Relaxed structures: Na(110) on Sc2O3(110) (bixbyite structure)

The metal film is strained to fit the substrate, and the learned potential PET-MAD placed it. DFT then relaxed the substrate's upper half and the film's two nearest planes, with the rest of the film rigid.

The strained film alone (48 Na atoms), relaxed in r2SCAN+rVV10:
48
Lattice="5.6656 8.0123 0 -11.3311 8.0123 0 0 0 35.0167" pbc="T T F"
Na -1.199 1.852 20.447
Na 0.144 5.027 20.377
Na -6.852 5.884 20.361
Na -2.702 7.007 20.361
Na -8.354 11.038 20.365
Na -4.796 12.464 20.423
Na -4.025 3.869 20.453
Na 3.705 6.444 20.529
Na -9.691 7.876 20.511
Na 0.851 8.442 20.529
Na -5.52 9.035 20.457
Na -1.975 10.454 20.56
Na 0.841 2.616 23.384
Na -1.996 4.618 23.377
Na -4.841 6.614 23.359
Na -7.66 8.63 23.412
Na -6.822 12.018 23.449
Na -3.033 13.344 23.433
Na 1.661 6.016 23.477
Na -1.182 8.011 23.475
Na 2.626 9.344 23.485
Na -4.006 10.014 23.516
Na -0.201 11.34 23.496
Na -5.877 15.352 23.505
Na -1.215 2.105 26.45
Na -4.048 4.108 26.45
Na -0.271 5.443 26.45
Na -6.881 6.111 26.45
Na 3.506 6.779 26.45
Na -3.104 7.446 26.45
Na -9.714 8.114 26.45
Na 0.673 8.782 26.45
Na -5.937 9.449 26.45
Na -2.16 10.785 26.45
Na -8.77 11.452 26.45
Na -4.992 12.788 26.45
Na 0.673 2.772 29.426
Na -2.16 4.775 29.426
Na 1.617 6.111 29.426
Na -4.992 6.779 29.426
Na -1.215 8.114 29.426
Na -7.825 8.782 29.426
Na 2.562 9.449 29.426
Na -4.048 10.117 29.426
Na -0.271 11.452 29.426
Na -6.881 12.12 29.426
Na -3.104 13.456 29.426
Na -5.937 15.459 29.426

The substrate's slab alone (96 O and 64 Sc atoms), relaxed in r2SCAN+rVV10:
160
Lattice="5.6656 8.0123 0 -11.3311 8.0123 0 0 0 35.0167" pbc="T T F"
O -3.72 6.732 5.508
O -5.975 9.213 5.5
O 2.523 9.213 5.5
O -6.553 14.744 5.508
Sc 1.056 5.086 5.617
O -8.065 7.026 5.58
O 0.433 7.026 5.58
Sc -1.777 13.098 5.617
O 2.112 3.327 5.669
O -0.721 11.339 5.669
O -0.839 4.728 5.83
Sc -1.653 6.725 5.796
Sc -7.3 10.675 5.793
Sc 1.199 10.674 5.793
O -3.671 12.741 5.83
Sc -4.486 14.737 5.796
O -10.475 8.684 5.874
O -1.977 8.684 5.874
Sc -4.054 8.734 5.96
Sc 4.444 8.734 5.96
O -3.653 3.979 7
Sc -6.903 7.855 7.01
Sc 1.595 7.855 7.01
O -6.486 11.991 7
Sc 1.361 2.012 7.245
O -6.36 5.746 7.156
O 2.139 5.746 7.156
Sc -1.472 10.024 7.245
O -0.69 2.316 7.304
Sc -4.261 5.977 7.326
O -3.523 10.328 7.304
Sc -7.094 13.989 7.326
O -7.857 9.677 7.42
O 0.641 9.677 7.42
Sc -1.625 4.112 7.621
Sc -4.458 12.124 7.621
O -2.196 6.198 7.683
O -4.843 7.965 7.674
O 3.655 7.965 7.674
O -5.028 14.211 7.683
O -7.677 7.304 8.915
O 0.821 7.304 8.915
O -10.514 8.743 8.933
O -2.015 8.743 8.933
Sc -7.31 11.159 8.887
Sc 1.189 11.159 8.887
O 1.894 3.238 8.996
O -0.939 11.25 8.996
Sc -1.202 1.279 9.107
Sc -6.884 5.287 9.134
Sc 1.614 5.287 9.134
Sc -4.035 9.291 9.107
O -0.41 4.862 9.195
O -3.243 12.874 9.195
O -2.437 3.002 9.269
O -4.722 5.174 9.267
O -5.269 11.015 9.269
O -7.555 13.187 9.267
Sc -9.705 6.878 9.362
Sc -1.206 6.878 9.362
O -4.995 8.108 10.507
O 3.503 8.108 10.507
Sc -9.721 9.876 10.559
Sc -1.223 9.876 10.559
O -7.57 10.054 10.587
O 0.928 10.054 10.587
Sc -1.422 4.009 10.836
O -2.42 5.863 10.77
Sc -7.082 8.01 10.808
Sc 1.416 8.01 10.808
Sc -4.255 12.021 10.836
O -5.253 13.876 10.77
O -0.412 2.149 10.91
O -3.245 10.161 10.91
O -6.601 5.97 11.083
O 1.897 5.97 11.083
Sc -4.452 6.153 11.085
Sc 4.046 6.153 11.085
O -9.168 7.912 11.157
O -0.669 7.912 11.157
Sc -1.623 1.147 12.319
Sc -4.455 9.16 12.319
O 1.894 2.821 12.401
O -0.41 4.99 12.41
O -0.939 10.833 12.401
O -3.243 13.002 12.41
O -2.429 3.14 12.473
O -5.262 11.152 12.473
Sc -1.621 6.715 12.57
Sc -7.292 10.733 12.59
Sc 1.206 10.733 12.59
Sc -4.453 14.727 12.57
O -4.739 4.774 12.662
O -3.655 7.283 12.732
O 4.843 7.283 12.732
O -6.488 8.734 12.72
O 2.011 8.734 12.72
O -7.571 12.787 12.662
Sc -6.884 4.873 12.848
Sc 1.614 4.873 12.848
O -0.678 1.775 14.045
O -9.3 7.995 13.977
O -0.802 7.995 13.977
O -3.511 9.788 14.045
Sc -1.214 3.849 14.051
Sc -4.047 11.862 14.051
Sc 1.414 2.002 14.259
Sc -4.259 6.008 14.293
Sc 4.239 6.008 14.293
O -6.333 6.34 14.259
O 2.166 6.34 14.259
Sc -1.419 10.014 14.259
O -2.172 5.66 14.366
O -5.005 13.672 14.366
Sc -7.302 8.164 14.513
Sc 1.196 8.164 14.513
O -7.841 10.243 14.574
O 0.657 10.243 14.574
O 0.822 4.009 14.651
O -2.011 12.021 14.651
Sc -1.652 7.105 15.805
Sc -4.485 15.118 15.805
O -2.045 3.248 15.867
O -4.858 4.715 15.919
O -3.761 7.241 15.9
O 4.737 7.241 15.9
O -4.877 11.261 15.867
O -7.69 12.727 15.919
Sc -1.217 1.267 16.063
Sc -6.862 5.294 16.142
Sc 1.636 5.294 16.142
O -10.402 9.21 16.133
O -1.903 9.21 16.133
Sc -4.05 9.279 16.063
O -8.081 7.011 16.218
O 0.417 7.011 16.218
O -6.116 8.893 16.156
O 2.382 8.893 16.156
Sc -6.947 10.852 16.459
Sc 1.552 10.852 16.459
O 0.706 4.085 17.477
Sc -4.012 5.781 17.463
O -1.918 5.99 17.459
O -2.127 12.097 17.477
Sc -6.845 13.793 17.463
O -4.751 14.003 17.459
Sc -1.466 3.984 17.646
Sc -7.094 7.986 17.609
Sc 1.405 7.986 17.609
Sc -4.298 11.996 17.646
Sc 1.151 2.216 17.805
O -5.894 6.429 17.837
O 2.604 6.429 17.837
O -8.177 9.72 17.815
O 0.322 9.72 17.815
Sc -1.681 10.228 17.805
O -0.846 1.957 17.983
O -3.678 9.97 17.983
O -3.442 3.921 18.063
O -6.275 11.934 18.063

The strained film alone (48 Na atoms), relaxed in r2SCAN+rVV10:
48
Lattice="5.6656 8.0123 0 -11.3311 8.0123 0 0 0 35.0167" pbc="T T F"
Na -0.862 2.002 20.245
Na -3.695 4.005 20.245
Na 0.082 5.341 20.245
Na -6.527 6.008 20.245
Na 3.859 6.676 20.245
Na -2.75 7.344 20.245
Na -9.36 8.011 20.245
Na 1.027 8.679 20.245
Na -5.583 9.347 20.245
Na -1.806 10.682 20.245
Na -8.416 11.35 20.245
Na -4.639 12.685 20.245
Na 1.026 2.663 23.254
Na -1.807 4.666 23.254
Na 1.97 6.001 23.254
Na -4.639 6.669 23.254
Na -0.862 8.004 23.254
Na -7.472 8.672 23.254
Na 2.915 9.34 23.254
Na -3.695 10.008 23.254
Na 0.082 11.343 23.254
Na -6.528 12.011 23.254
Na -2.751 13.346 23.254
Na -5.584 15.349 23.254
Na -0.861 1.996 26.299
Na -3.694 3.999 26.299
Na 0.083 5.334 26.299
Na -6.527 6.002 26.299
Na 3.86 6.669 26.299
Na -2.75 7.337 26.299
Na -9.359 8.005 26.299
Na 1.028 8.672 26.299
Na -5.582 9.34 26.299
Na -1.805 10.676 26.299
Na -8.415 11.343 26.299
Na -4.638 12.679 26.299
Na 1.028 2.663 29.275
Na -1.805 4.666 29.275
Na 1.972 6.002 29.275
Na -4.638 6.669 29.275
Na -0.861 8.005 29.275
Na -7.471 8.672 29.275
Na 2.916 9.34 29.275
Na -3.694 10.008 29.275
Na 0.083 11.343 29.275
Na -6.527 12.011 29.275
Na -2.75 13.346 29.275
Na -5.582 15.349 29.275
